Relaxed surfaces of Sr4GeO6 (R-3c)

Miller indices refer to the conventional cell with roughly a = 9.6 Å, c = 11.9 Å. A slab's termination, or an adsorbate's site, needn't be the most stable one. Unless it was free, the lattice is the bulk crystal's, which may come from another functional.

A (01-11) slab (10 Ge, 60 O and 40 Sr atoms), relaxed in r2SCAN with the first 38 atoms held:
110
Lattice="9.6604 0 0 -4.8302 14.5227 0 0 0 26.7974" pbc="T T F"
Sr -1.767 11.962 11.342
O 3.237 2.436 11.366
Ge 4.83 12.927 11.689
O 1.594 8.895 12.013
Sr 1.767 13.892 12.037
O 5.801 1.815 12.247
O 5.452 11.149 12.248
Sr 1.296 4.054 12.259
Sr 4.83 4.054 12.259
O 5.801 6.292 12.271
O 0.622 11.481 12.27
Sr 6.597 8.738 12.481
O -3.237 13.735 12.505
Ge 0 9.703 12.829
O 3.237 5.671 13.152
Sr 3.063 10.669 13.176
Sr 0 0.83 13.399
Sr 3.534 0.83 13.399
O -0.971 3.068 13.411
O -0.622 7.926 13.388
O 4.208 8.257 13.41
O 3.859 13.114 13.386
Sr -1.767 5.514 13.621
O -1.594 10.512 13.645
Ge 4.83 6.479 13.969
O 1.594 2.447 14.292
Sr 1.767 7.445 14.316
O 5.452 4.702 14.527
O 0.622 5.033 14.549
O 0.971 9.891 14.526
Sr -3.534 12.129 14.538
Sr 0 12.129 14.538
O 0.971 14.367 14.551
Sr 6.597 2.29 14.761
O 6.424 7.288 14.785
Ge 0 3.256 15.108
O -1.594 13.746 15.432
Sr 3.063 4.221 15.456
O 5.671 9.261 7.468
Sr 5.989 2.502 7.926
O 0.871 4.794 7.9
Sr 1.918 6.967 8.006
O 4.594 6.372 8.181
O 1.834 12.42 8.325
O 7.903 3.659 8.444
Ge 4.892 8.088 8.461
Sr -0.16 13.524 8.491
Sr -1.745 9.414 8.607
O 0.255 8.295 8.741
O 3.86 1.532 8.821
Sr 3.411 13.813 9.027
Ge -0.217 4.201 9.104
O 3.362 8.775 9.088
O -1.107 11.562 9.098
Sr 2.884 3.883 9.186
O 6.384 0.9 9.638
Sr 4.87 10.742 9.611
Sr 6.483 5.684 9.737
Sr 1.219 10.525 9.797
O 0.601 2.843 9.936
O 5.393 3.506 9.97
O 5.95 8.173 9.951
O -3.964 12.938 9.992
Sr 1.792 0.658 10.265
O 2.041 5.769 10.369
Ge 4.774 1.568 10.524
O -0.923 5.046 10.581
Sr 0.098 7.31 10.889
O 3.302 12.124 10.908
Sr 7.859 2.468 10.96
O -0.617 14.387 11.005
O 8.933 0.242 11.206
O -1.017 9.511 11.23
Sr 3.518 7.386 11.268
Sr -1.324 8.781 15.489
O 9.02 1.269 15.582
O 3.837 6.621 15.594
O 4.225 1.795 15.721
O 3.952 11.264 15.801
Sr 2.954 13.697 15.828
O 8.105 3.927 15.892
Sr 4.784 8.718 15.941
Ge 4.846 0.102 16.34
Sr 1.912 1.04 16.536
O 0.84 3.227 16.84
O -3.214 10.648 16.795
O 0.723 12.73 16.794
Sr 6.095 5.602 16.909
O 1.468 8.125 16.855
O 6.412 0.883 17.034
Sr 1.764 10.56 17.139
Ge 4.951 11.501 17.273
O -1.311 7.32 17.503
O -4.39 13.223 17.556
Sr 8.323 2.057 17.731
O 4.002 4.512 17.711
O 3.836 0.242 17.924
Sr -0.454 5.035 17.929
Sr -1.46 12.383 18.033
O 5.237 7.77 18.051
Ge 0.215 8.022 18.121
Sr 3.166 6.628 18.173
Sr 4.983 2.557 18.339
O -0.273 9.726 18.339
O 7.159 3.822 18.597
O 3.896 10.959 18.562
Sr -2.766 9.136 18.943
O 0.843 6.868 19.254
O -2.884 11.445 19.765
Sr 4.949 12.487 20.037

A (11-20) slab (6 Ge, 36 O and 24 Sr atoms), relaxed in r2SCAN:
66
Lattice="6.8385 0 0 0.0303 9.6817 0 0 0 28.5947" pbc="T T F"
O 0.478 0.968 7.932
O 2.956 3.873 7.932
Sr 0.98 5.528 7.928
Sr 2.484 8.995 7.928
Sr 5.136 2.42 8.294
O 3.005 6.582 8.569
O 0.46 7.941 8.569
O 5.461 4.843 8.824
O 4.843 9.679 8.824
Sr 5.152 7.261 9.277
Ge 6.754 -0.001 9.424
Sr 1.717 2.42 9.417
Ge 3.518 4.842 9.424
O 1.856 0.058 10.135
O 1.579 4.783 10.135
O 6.42 1.674 10.421
O 3.853 3.167 10.421
Sr 1.732 7.261 10.849
O 4.009 5.862 10.99
O 6.294 8.66 10.99
Sr 4.187 0.624 11.24
Sr 6.086 4.217 11.24
Sr 0.785 0.652 12.508
Sr 2.649 4.189 12.508
O 0.526 5.908 12.729
O 2.939 8.614 12.729
Sr 5.152 7.261 12.962
O 3.019 1.647 13.311
O 0.416 3.194 13.311
O 5.28 0.052 13.662
O 4.993 4.789 13.662
Sr 5.136 2.42 14.233
Ge 3.419 0 14.297
Ge 0.015 4.841 14.297
Sr 1.732 7.261 14.362
O 1.876 4.893 14.932
O 1.589 9.63 14.932
O 6.453 6.488 15.284
O 3.85 8.035 15.284
Sr 1.717 2.42 15.632
O 3.93 1.067 15.866
O 6.343 3.773 15.866
Sr 4.22 5.493 16.087
Sr 6.083 9.03 16.087
Sr 0.783 5.464 17.355
Sr 2.682 9.058 17.355
O 0.574 1.021 17.604
O 2.86 3.82 17.604
Sr 5.136 2.42 17.746
O 3.016 6.515 18.174
O 0.449 8.008 18.174
O 5.29 4.899 18.46
O 5.013 9.624 18.46
Ge 0.084 0.001 19.171
Ge 3.35 4.84 19.171
Sr 5.152 7.261 19.178
Sr 1.717 2.42 19.318
O 2.026 0.002 19.771
O 1.408 4.838 19.771
O 6.409 1.741 20.025
O 3.864 3.1 20.025
Sr 1.732 7.261 20.301
Sr 4.385 0.687 20.667
Sr 5.888 4.154 20.667
O 3.912 5.808 20.662
O 6.391 8.714 20.662

A (10-11) slab (4 Ge, 24 O and 16 Sr atoms), relaxed in r2SCAN with the first 18 atoms held:
44
Lattice="6.8385 0 0 -0.0151 6.8385 0 0 0 28.9843" pbc="T T F"
O 1.832 6.368 11.908
O 0.374 1.878 12
Sr 4.183 5.146 12.306
O 3 2.951 13.071
Sr 5.106 1.729 13.223
Sr 0.764 4.23 13.223
O 6.318 6.464 13.375
Sr 1.687 0.813 14.14
O 5.251 3.835 14.446
O 2.899 5.303 14.538
Ge 3.389 3.442 14.933
O 3.879 1.581 15.327
O 1.527 3.049 15.419
Sr 5.091 6.071 15.725
O 0.46 0.42 16.49
Sr 6.014 2.653 16.642
Sr 1.672 5.155 16.642
O 3.778 3.933 16.795
O 3.679 4.876 7.709
O 4.28 1.872 8.354
Ge 3.401 3.367 8.51
O 1.665 3.147 8.848
Sr 5.137 6.511 8.756
Sr 1.807 5.462 9.57
O 0.422 0.491 9.714
Sr 6.247 2.761 9.842
O 3.878 3.875 10.214
Sr 2.593 1.759 10.879
O 6.533 5.023 10.951
O 4.905 0.48 11.106
Ge 6.81 6.83 11.5
Sr 2.625 1.671 17.558
O 6.397 5.063 17.786
O 4.845 0.567 17.894
Ge 6.541 0.089 18.26
O 0.278 1.816 18.729
O 2.222 6.25 19.097
Sr 4.282 4.856 19.285
O 2.812 2.777 19.832
Sr 0.766 4.26 19.88
O 6.291 6.48 20.053
Sr 4.827 1.613 20.365
Sr 1.396 0.987 20.635
O 5.771 3.496 20.967

A (10-10) slab (8 Ge, 48 O and 32 Sr atoms), relaxed in r2SCAN:
88
Lattice="9.6604 0 0 0 11.8708 0 0 0 26.3821" pbc="T T F"
O 0.909 2.972 7.937
O 8.751 8.908 7.937
O 4.336 1.055 8.169
O 5.325 6.99 8.169
Sr 9.487 5.061 8.268
Sr 0.173 10.997 8.268
Sr 6.479 1.372 8.782
Sr 3.182 7.308 8.782
O 8.094 3.28 8.981
O 1.566 9.216 8.981
Sr 3.089 2.752 9.139
Sr 6.571 8.688 9.139
Sr 6.207 5.107 9.186
Sr 3.454 11.042 9.186
Ge 0.059 2.151 9.277
Ge 9.601 8.086 9.277
O 1.537 0.818 9.44
O 8.123 6.753 9.44
O 8.626 0.722 9.695
O 1.034 6.658 9.695
O 5.533 2.92 10.417
O 3.849 5.085 10.432
O 4.128 8.855 10.417
O 5.811 11.021 10.432
O 0.504 3.069 10.759
O 9.157 9.005 10.759
Sr 7.832 3.137 11.626
Sr 1.828 9.073 11.626
O 6.346 5.173 11.707
O 3.314 11.108 11.707
Sr 4.913 1.032 11.811
Ge 4.77 4.005 11.798
Sr 4.747 6.968 11.811
Ge 4.89 9.94 11.798
Sr 1.396 0.962 11.896
O 3.246 2.809 11.936
Sr 1.686 4.913 11.884
Sr 8.264 6.898 11.896
O 6.415 8.745 11.936
Sr 7.975 10.849 11.884
O 8.723 1.08 13.176
O 5.768 2.877 13.206
O 8.909 4.801 13.17
O 4.078 5.091 13.212
O 0.937 7.015 13.176
O 3.893 8.813 13.206
O 0.752 10.736 13.17
O 5.582 11.027 13.212
O 1.585 1.148 14.446
O 8.076 7.083 14.446
Sr 3.434 2.995 14.486
Sr 6.516 4.979 14.498
Sr 6.226 8.93 14.486
Sr 3.145 10.915 14.498
Sr 9.578 2.925 14.571
Ge 9.6 5.888 14.584
Sr 0.083 8.86 14.571
Ge 0.06 11.823 14.584
O 1.516 4.72 14.675
O 8.144 10.655 14.675
Sr 6.658 0.82 14.756
Sr 3.002 6.755 14.756
O 4.326 0.888 15.623
O 5.334 6.823 15.623
O 8.958 1.037 15.965
O 8.679 4.807 15.95
O 0.702 6.972 15.965
O 0.981 10.742 15.95
O 5.865 3.235 16.687
O 3.796 9.17 16.687
O 3.293 3.139 16.942
O 6.368 9.075 16.942
Ge 4.771 1.806 17.105
Ge 4.89 7.741 17.105
Sr 1.741 1.204 17.243
Sr 1.377 4.786 17.196
Sr 7.919 7.14 17.243
Sr 8.284 10.721 17.196
O 6.397 0.677 17.401
O 3.264 6.612 17.401
Sr 8.012 2.584 17.601
Sr 1.649 8.52 17.601
Sr 4.657 4.831 18.114
Sr 5.003 10.766 18.114
O 0.494 2.902 18.213
O 9.166 8.837 18.213
O 3.921 0.985 18.445
O 5.739 6.92 18.445

A (01-11) slab (10 Ge, 60 O and 40 Sr atoms), relaxed in r2SCAN with the first 44 atoms held:
110
Lattice="9.6604 0 0 -4.8302 14.5227 0 0 0 27.6799" pbc="T T F"
O 6.424 7.267 11.766
Sr -3.063 12.264 11.79
O 0.971 0.187 12
Sr 0 2.426 12.013
Sr 6.126 2.426 12.013
O 0.971 4.664 12.025
O 0.622 9.522 12.002
O 5.452 9.853 12.024
Sr 1.767 7.11 12.235
O 1.594 12.107 12.259
Ge 4.83 8.075 12.583
O 8.067 4.043 12.906
Sr -1.767 9.041 12.93
O 4.208 6.298 13.141
O -0.971 11.486 13.14
O 3.859 1.44 13.165
O -0.622 6.629 13.163
Sr 0 13.725 13.152
Sr 3.534 13.725 13.152
Sr 3.063 3.886 13.375
O 3.237 8.884 13.399
Ge 0 4.852 13.722
O 6.424 0.82 14.046
Sr 6.597 5.817 14.07
O 0.622 3.074 14.281
O 5.452 3.405 14.303
O 5.801 8.263 14.28
Sr 1.296 10.501 14.292
Sr 4.83 10.501 14.292
O -3.859 12.739 14.305
Sr 1.767 0.663 14.515
O 1.594 5.66 14.538
Ge 4.83 1.628 14.862
Sr 7.893 2.593 15.21
O 3.237 12.119 15.186
O 9.038 0.182 15.443
O -0.971 5.039 15.419
Sr 0 7.277 15.432
Sr 3.534 7.277 15.432
O -0.971 9.516 15.444
O -0.622 14.373 15.421
O 3.237 2.436 15.678
Sr -1.767 11.962 15.654
Ge 4.83 12.927 16.002
O -2.982 10.882 8.024
Sr 4.666 11.891 8.095
O 4.123 4.716 8.541
Sr 3.278 7.58 8.601
O 3.683 9.811 8.707
O 3.733 14.238 8.726
Sr 8.056 2.034 8.83
Sr -1.421 12.261 8.808
O 5.174 1.674 8.945
Ge 4.95 3.359 9.305
O -1.82 7.523 9.26
Sr -0.003 8.861 9.326
O -3.365 13.699 9.527
O 0.549 2.485 9.66
Sr 1.826 4.435 9.677
O 1.315 6.823 9.699
Sr 6.239 9.17 9.677
O 0.835 11.253 9.782
O 6.566 3.898 9.918
Sr 1.709 13.477 10.064
Ge 4.734 14.222 10.286
Sr 2.915 0.952 10.536
O -1.547 10.586 10.686
Sr 5.002 5.75 10.83
Sr -1.288 5.887 10.796
O 3.961 3.383 10.867
O 3.913 7.844 10.898
O 4.157 12.617 10.898
O -0.662 13.464 10.877
Sr 3.072 10.301 11.027
O 8.019 0.8 11.091
Ge 0.029 11.184 11.48
O 1.766 8.72 16.311
Sr 1.735 13.869 16.402
Sr 1.365 3.986 16.472
O 5.501 11.008 16.509
O 5.806 1.853 16.553
Sr 4.81 3.95 16.627
O 5.781 6.357 16.55
O 0.646 11.443 16.651
Sr 6.649 8.839 16.826
O -3.305 13.7 16.804
Ge -0.08 9.774 17.284
Sr 2.971 10.618 17.404
O 3.195 5.751 17.469
O 8.57 3.035 17.64
O -0.711 7.863 17.663
O 3.937 12.882 17.687
Sr 3.441 0.593 17.813
Sr -1.729 5.56 17.85
O -1.579 10.573 17.953
Sr -0.122 0.545 18.088
Ge 4.77 6.373 18.092
O 1.517 2.39 18.417
O 4.506 8.062 18.409
Sr 1.528 7.431 18.655
Sr -3.405 11.949 18.707
O 1.091 14.439 18.696
O 1.034 9.818 18.768
O 5.644 5.059 18.882
O 0.36 4.989 18.988
Sr 6.622 2.082 19.097
Ge 0.095 3.251 19.07
Sr 0.141 12.274 19.253
O -1.843 13.404 19.355
O 8.848 2.248 20.155

A (12-32) slab (8 Ge, 48 O and 32 Sr atoms), relaxed in r2SCAN with the first 32 atoms held:
88
Lattice="9.6818 0 0 0.0214 11.8358 0 0 0 26.563" pbc="T T F"
Sr 7.299 9.799 11.239
O 5.913 7.509 11.363
Sr 0.684 7.827 11.512
O 3.212 6.947 11.647
Ge 4.862 0.009 11.886
Ge 4.873 5.927 11.886
O 6.534 4.906 12.126
Sr 9.062 4.027 12.261
O 3.833 4.345 12.409
Sr 2.447 2.054 12.533
O 9.642 1.416 12.798
O 3.222 11.28 12.769
O 4.934 1.592 13.046
Sr 4.232 8.887 13.009
O 5.924 10.825 13.204
Sr 7.288 0.996 13.282
Sr 7.299 6.914 13.282
O 8.684 8.922 13.359
O 9.653 6.319 13.517
Sr 0.695 10.86 13.554
O 4.944 6.494 13.765
O 1.704 8.467 13.794
Sr 2.458 5.857 14.03
O 1.073 3.566 14.154
Sr 5.525 3.884 14.303
O 8.052 3.005 14.438
Ge 0.032 1.984 14.677
Ge 0.043 7.902 14.677
O 1.693 0.964 14.916
Sr 4.221 0.084 15.051
O 8.673 0.402 15.2
Sr 7.309 9.948 15.324
Sr 7.326 3.091 7.436
O 8.529 5.11 7.888
O 9.574 2.441 8.032
Sr 0.593 6.897 8.086
O 5.204 2.249 8.165
O 1.58 4.603 8.222
Sr 2.388 2.275 8.332
O 0.933 11.078 8.416
Sr 5.583 0.036 8.875
O 7.829 11.015 8.926
Ge 9.647 4.022 9.007
Ge 9.341 10.13 9.14
O 8.754 8.445 9.269
O 2.052 8.324 9.389
Sr 4.283 7.892 9.62
Sr 7.323 5.942 9.835
O 7.971 3.433 9.937
O 4.862 5.45 10.016
Sr 9.028 1.161 10.134
O 0.056 5.623 10.318
Sr 2.433 10.693 10.288
O 1.107 2.98 10.411
Sr 2.465 5.023 10.405
O 3.807 0.946 10.532
Sr 5.506 2.993 10.659
O 4.826 10.208 10.665
O 0.05 10.442 10.945
O 6.509 0.567 11.036
O 8.078 7.344 15.527
O 4.876 9.305 15.618
Sr 9.08 4.918 15.904
O 0.101 9.538 15.898
O 1.098 6.964 16.031
O 4.849 2.288 16.245
Sr 2.44 2.888 16.158
O 3.798 4.931 16.152
Sr 2.493 9.054 16.276
Sr 5.559 6.75 16.429
O 0.043 2.461 16.547
O 6.616 4.478 16.626
Sr 7.264 1.969 16.728
Sr 0.622 0.019 16.943
O 2.875 11.423 17.174
O 5.854 11.301 17.294
Ge 5.268 9.616 17.423
Ge 4.94 3.889 17.556
O 6.779 8.732 17.637
Sr 9.004 7.874 17.688
O 3.993 8.669 18.147
Sr 2.517 5.636 18.231
O 3.325 3.308 18.341
O 9.383 5.662 18.398
Sr 4.313 1.014 18.477
O 5.013 5.47 18.531
O 6.058 2.801 18.675
Sr 7.261 4.82 19.127

A (13-41) slab (10 Ge, 60 O and 40 Sr atoms), relaxed in r2SCAN with the first 48 atoms held:
110
Lattice="9.6818 0 0 -4.8837 14.5048 0 0 0 28.6528" pbc="T T F"
Sr -0.652 2.944 11.906
Sr -0.663 6.6 11.989
O -1.683 8.97 11.996
Sr -2.447 11.277 12.211
Sr 2.426 0.428 12.295
O 3.79 6.369 12.255
O 3.147 12.841 12.689
Ge -0.021 9.665 12.781
O 6.492 6.489 12.872
Sr 2.415 4.397 13.267
Sr 2.404 8.053 13.35
O -3.833 12.961 13.307
O 1.64 10.36 13.565
Sr 0.62 12.731 13.572
Sr 5.493 1.881 13.655
O 1.04 2.227 13.717
O -0.071 4.765 13.851
Ge 4.83 6.441 13.919
O 4.759 8.404 13.886
O 4.902 4.478 13.952
O 0.05 8.117 13.987
O -1.062 10.655 14.121
Sr 4.168 11.001 14.183
Sr 9.041 0.151 14.266
O 8.02 2.522 14.273
Sr 7.256 4.829 14.488
O -1.073 14.426 14.532
Sr -2.436 8.485 14.572
O 3.169 6.393 14.966
O 6.513 0.041 15.149
Ge 0 3.217 15.058
Sr -2.447 12.454 15.544
Sr 2.426 1.605 15.627
O 5.871 6.513 15.584
O 1.661 3.912 15.842
Sr 0.641 6.282 15.849
Sr 0.63 9.938 15.933
O 5.86 10.284 15.995
O 4.748 12.822 16.128
O 4.78 1.956 16.163
O 0.039 12.535 16.23
Ge -0.032 14.498 16.196
O 0.071 1.669 16.265
O -1.04 4.207 16.398
Sr 4.189 4.553 16.46
Sr 4.178 8.208 16.544
O 3.158 10.578 16.551
Sr 2.394 12.886 16.766
O 7.206 5.47 7.737
Sr 5.908 7.859 7.896
O -2.658 9.908 8.32
Sr 6.985 3.098 8.848
O 0.034 6.724 9.018
Ge -1.577 6.003 9.127
O -0.474 2.316 9.164
Sr 5.156 10.951 9.199
Sr 0.44 0.221 9.257
O 5.35 1.026 9.284
Sr 1.499 3.646 9.28
O 4.262 3.666 9.345
O 4.139 8.63 9.386
O 2.616 1.212 9.69
Sr -0.845 9.129 9.658
O 7.143 7.344 9.815
Sr -0.939 13.416 9.764
O 3.683 12.812 9.994
Ge 4.149 2.071 10.105
Sr 2.313 6.938 10.142
O 7.921 4.812 10.419
O -3.241 12.909 10.531
Sr 7.005 0.196 10.937
O 1.297 4.945 11.155
Sr 2.375 10.875 11.156
Sr 5.48 4.619 11.413
O 1.066 8.609 11.397
O -0.069 11.087 11.414
O 6.705 2.478 11.525
Sr 5.576 8.276 11.466
O 9.565 0.302 11.628
O 4.855 10.896 11.673
Ge 4.731 12.923 11.678
O 3.806 2.495 11.817
O -0.12 14.092 11.758
O -1.292 7.81 16.543
Sr 7.249 2.052 16.726
O 3.139 0.041 17.357
O 1.594 8.077 17.443
Ge 4.907 11.102 17.395
O 5.873 0.052 17.836
Sr 7.41 6.106 17.82
O -2.997 11.9 18.014
Sr 0.861 3.635 18.062
Sr -4.191 13.908 18.082
Sr -2.189 9.473 18.214
O 4.941 9.593 18.432
O 0.159 10.495 18.373
O 6.132 3.454 18.544
O 4.849 5.99 18.495
O 3.932 12.208 18.608
Sr -0.703 12.529 18.564
O 3.298 3.698 18.72
O 0.832 5.795 18.709
Sr 4.438 1.593 18.779
Ge 0.574 7.605 18.87
Sr 2.51 10.071 19.033
O -1.1 7.653 19.335
Ge 4.918 4.446 19.359
Sr 2.819 6.117 20.23
O 1.658 8.1 20.189
O 4.651 4.572 21.031

A (12-32) slab (8 Ge, 48 O and 32 Sr atoms), relaxed in r2SCAN with the first 35 atoms held:
88
Lattice="9.6818 0 0 0.0214 11.8358 0 0 0 26.847" pbc="T T F"
Sr 4.221 7.969 11.388
O 8.673 8.287 11.537
Sr 7.288 5.997 11.661
O 8.042 3.386 11.897
O 4.802 5.359 11.926
Sr 9.051 0.993 12.137
O 0.093 5.535 12.174
O 1.062 2.932 12.332
Sr 2.447 4.939 12.409
Sr 2.458 10.857 12.409
O 3.822 1.028 12.487
O 4.812 10.261 12.645
Sr 5.514 2.967 12.682
O 6.524 0.574 12.922
O 0.103 10.437 12.893
Sr 7.299 9.799 13.158
O 5.913 7.509 13.282
Sr 0.684 7.827 13.43
O 3.212 6.947 13.565
Ge 4.862 0.009 13.805
Ge 4.873 5.927 13.805
O 6.534 4.906 14.044
Sr 9.062 4.027 14.179
O 3.833 4.345 14.328
Sr 2.447 2.054 14.452
O 9.642 1.416 14.716
O 3.222 11.28 14.688
Sr 4.232 8.887 14.928
O 4.934 1.592 14.965
O 5.924 10.825 15.123
Sr 7.288 0.996 15.2
Sr 7.299 6.914 15.2
O 8.684 8.922 15.278
O 9.653 6.319 15.436
Sr 0.695 10.86 15.473
O 5.011 3.244 7.621
Ge 4.744 7.891 8.366
Ge 4.968 1.781 8.543
O 6.592 0.998 8.61
O 3.686 0.579 8.73
Sr 8.914 0.212 8.858
O 3.127 7.339 9.012
Sr 2.488 10.052 8.964
O 0.035 9.391 9.109
Sr 7.342 3.375 9.184
Sr 4.088 4.891 9.309
Sr 7.406 8.774 9.412
O 5.822 6.844 9.472
O 4.925 9.444 9.462
O 8.761 5.095 9.788
O 9.487 2.333 9.866
Sr 0.79 6.816 9.865
O 1.796 4.433 10.14
O 4.949 2.589 10.197
Sr 2.308 1.933 10.401
O 1.064 11.486 10.488
O 8.026 10.818 10.725
Sr 5.595 11.703 10.73
Ge 9.668 3.954 10.998
Ge 0.03 9.833 11.021
O 1.716 8.867 11.204
O 4.951 6.479 15.635
O 1.721 8.532 15.754
Sr 2.437 5.901 15.992
O 1.234 3.638 16.101
Sr 5.366 3.843 16.246
O 8.187 3.017 16.322
Ge 0.182 2.251 16.588
Ge 0.046 8 16.659
O 1.539 1.015 16.821
Sr 4.105 11.793 17.058
Sr 7.217 9.828 17.191
O 8.001 0.242 17.482
O 8.009 7.463 17.452
O 4.809 9.038 17.479
Sr 9.09 5.146 17.743
O 0.141 9.621 17.654
O 4.858 2.029 17.937
O 3.696 5.038 17.894
O 1.012 6.973 17.868
Sr 5.502 6.655 18.079
O 6.801 4.684 18.199
Sr 2.491 8.853 18.3
Sr 2.702 2.98 18.364
O 0.101 2.567 18.452
Sr 7.173 2.312 18.556
Sr 0.445 11.797 18.739
O 2.645 11.097 18.941

A (10-14) slab (8 Ge, 48 O and 32 Sr atoms), relaxed in r2SCAN:
88
Lattice="9.6604 0 0 0 11.8359 0 0 0 27.3877" pbc="T T F"
O 2.155 0.602 8.124
O 5.32 3.624 8.071
O 7.506 6.52 8.124
O 4.341 9.542 8.071
Sr 7.874 4.295 8.364
Sr 1.786 10.213 8.364
Sr 4.154 1.44 8.529
Sr 5.506 7.358 8.529
O 0.4 4.857 8.78
O 9.26 10.775 8.78
Sr 0.178 1.135 9.201
Sr 9.482 7.053 9.201
Ge 4.945 4.26 9.63
Ge 4.715 10.178 9.63
O 4.09 5.798 9.904
O 5.57 11.716 9.904
O 4.044 3.052 10.598
Sr 1.6 4.094 10.552
O 6.467 4.367 10.561
O 5.616 8.97 10.598
Sr 8.061 10.012 10.552
O 3.194 10.285 10.561
O 8.926 2.911 10.812
O 0.734 8.829 10.812
Sr 6.645 1.913 11.343
Sr 3.015 7.831 11.343
O 1.436 1.388 11.401
O 8.225 7.306 11.401
O 8.559 0.367 11.722
O 1.101 6.285 11.722
Ge 9.557 1.918 12.261
Sr 4.846 5.037 12.338
Sr 8.423 4.961 12.261
Ge 0.103 7.836 12.261
Sr 1.238 10.879 12.261
Sr 4.815 10.955 12.338
O 0.916 3.56 13.009
O 8.745 9.478 13.009
Sr 2.988 2.059 13.257
Sr 6.672 7.977 13.257
O 5.37 1.147 13.381
O 8.025 2.511 13.371
O 4.29 7.065 13.381
O 1.635 8.429 13.371
O 0.54 0.855 14.007
O 6.466 5.408 14.016
O 9.121 6.773 14.007
O 3.195 11.326 14.016
Sr 1.842 5.861 14.13
Sr 7.818 11.779 14.13
O 3.914 4.36 14.379
O 5.746 10.278 14.379
Sr 9.645 2.883 15.049
Sr 0.016 8.801 15.049
Ge 4.727 0.084 15.127
Sr 6.068 2.959 15.127
Ge 4.933 6.002 15.127
Sr 3.593 8.877 15.127
O 3.729 1.635 15.665
O 5.932 7.553 15.665
Sr 1.815 0.088 16.045
O 6.266 0.614 15.986
Sr 7.845 6.006 16.045
O 3.395 6.532 15.986
O 5.565 5.009 16.575
O 4.096 10.927 16.575
O 8.024 3.553 16.827
Sr 3.23 3.826 16.835
O 0.786 4.868 16.789
O 1.636 9.471 16.827
Sr 6.43 9.744 16.835
O 8.874 10.786 16.789
O 0.74 2.122 17.484
O 8.921 8.04 17.484
Ge 9.545 3.659 17.757
Ge 0.115 9.577 17.757
Sr 5.009 0.866 18.187
Sr 4.652 6.784 18.187
O 4.43 3.063 18.608
O 5.23 8.981 18.608
Sr 8.984 0.562 18.859
Sr 0.676 6.48 18.859
Sr 6.617 3.624 19.023
Sr 3.044 9.542 19.023
O 6.985 1.4 19.264
O 9.171 4.295 19.317
O 2.675 7.318 19.264
O 0.49 10.213 19.317

A (02-21) slab (12 Ge, 72 O and 48 Sr atoms), relaxed in r2SCAN:
132
Lattice="9.6818 0 0 0.0428 16.7446 0 0 0 27.3801" pbc="T T F"
O 4.583 12.045 6.613
Sr 5.134 9.758 6.957
O 7.155 12.929 7.834
Sr 0.215 2.592 7.897
Ge 5.406 12.646 7.994
O 3.521 8.638 8.128
O 8.285 0.671 8.22
Sr 2.054 6.561 8.227
Sr 7.142 15.365 8.289
O 1.956 4.135 8.419
O 6.201 8.279 8.465
O 1.343 0.291 8.701
O 4.912 14.164 8.82
Sr 9.334 12.547 8.877
Sr 4.18 3.797 9.002
O 8.329 4.033 8.977
O 4.403 6.154 9.218
O 5.282 11.265 9.199
O 9.394 14.92 9.207
Ge 9.41 0.031 9.545
O 0.203 6.802 9.52
Ge 4.674 7.894 9.485
Sr 2.418 14.892 9.473
Sr 7.551 6.173 9.562
Sr 2.456 10.362 9.607
Sr 7.204 2.176 9.917
O 9.685 10.274 9.995
O 1.808 12.69 9.957
Sr 7.247 9.8 10.08
O 4.799 1.606 10.288
O 9.635 1.754 10.43
Sr 2.361 1.307 10.647
Sr 0.635 4.473 10.66
O 3.236 8.202 10.687
O 7.922 16.443 10.761
O 5.735 4.09 10.89
Sr 5.784 13.039 10.927
O 5.822 8.025 11.032
O 8.155 12.155 11.029
O 3.115 3.582 11.302
Sr 0.718 7.922 11.518
O 1.305 16.016 11.518
Ge 9.583 11.04 11.698
Sr 4.124 5.904 11.801
Ge 4.749 2.789 11.869
Sr 9.059 14.505 11.86
Sr 5.675 16.508 11.893
O 8.663 6.106 12.119
O 1.647 10.356 12.104
O 4.118 14.601 12.079
Sr 2.458 12.729 12.278
O 6.574 1.93 12.513
O 8.545 9.809 12.531
Sr 4.243 9.435 12.629
Sr 7.254 4.246 12.723
O 1.673 5.808 12.66
Sr 9.031 1.162 12.779
O 3.808 1.435 12.833
O 4.776 12.046 12.927
O 6.662 14.197 12.919
O 9.609 3.675 13.134
O 0.15 12.309 13.08
O 4.86 3.921 13.465
Sr 7.363 7.782 13.51
Sr 2.511 16.132 13.606
Ge 0.021 5.586 13.69
Ge 4.884 13.958 13.69
Sr 7.256 11.784 13.774
Sr 2.362 3.389 13.87
O 4.865 7.25 13.915
O 0.116 7.496 14.246
O 9.617 15.606 14.3
O 5.916 9.736 14.548
O 3.106 13.719 14.461
O 4.991 15.87 14.453
Sr 0.694 10.009 14.601
O 8.051 5.363 14.721
Sr 2.471 6.926 14.657
O 1.18 1.362 14.849
Sr 5.482 1.736 14.751
O 3.15 9.242 14.867
Sr 7.31 15.187 15.102
O 8.077 0.815 15.276
O 1.062 5.065 15.261
O 5.65 13.315 15.301
Ge 4.976 8.383 15.512
Sr 4.092 11.408 15.487
Sr 0.709 13.411 15.52
Sr 5.6 5.267 15.579
Ge 0.141 0.131 15.682
Sr 9.007 3.249 15.862
O 8.462 11.9 15.863
O 6.609 7.589 16.078
O 3.902 3.146 16.348
O 1.613 15.76 16.351
O 3.99 7.081 16.49
Sr 3.983 14.877 16.453
O 1.845 11.473 16.619
O 6.488 2.969 16.693
Sr 9.09 6.698 16.72
Sr 7.363 9.864 16.733
O 0.09 9.417 16.95
O 4.926 9.565 17.093
Sr 2.478 1.371 17.3
O 0.039 0.897 17.385
O 7.959 15.226 17.423
Sr 2.521 8.995 17.463
Sr 7.269 0.809 17.773
Sr 2.174 4.998 17.818
Ge 0.314 11.14 17.835
Ge 5.051 3.277 17.895
O 9.521 4.369 17.86
Sr 7.349 13.024 17.907
O 5.322 5.017 18.162
O 0.373 12.996 18.173
O 4.485 16.651 18.181
O 1.396 7.138 18.403
Sr 5.545 7.375 18.378
Sr 0.433 15.368 18.503
O 4.855 13.752 18.56
O 8.382 10.88 18.679
O 3.524 2.893 18.915
O 7.768 7.036 18.961
Sr 2.626 12.551 19.091
Sr 7.671 4.61 19.153
O 1.44 10.5 19.16
O 6.203 2.533 19.252
Ge 4.362 15.27 19.387
Sr 9.509 8.58 19.483
O 2.613 14.987 19.546
Sr 4.591 1.413 20.423
O 5.184 15.871 20.767
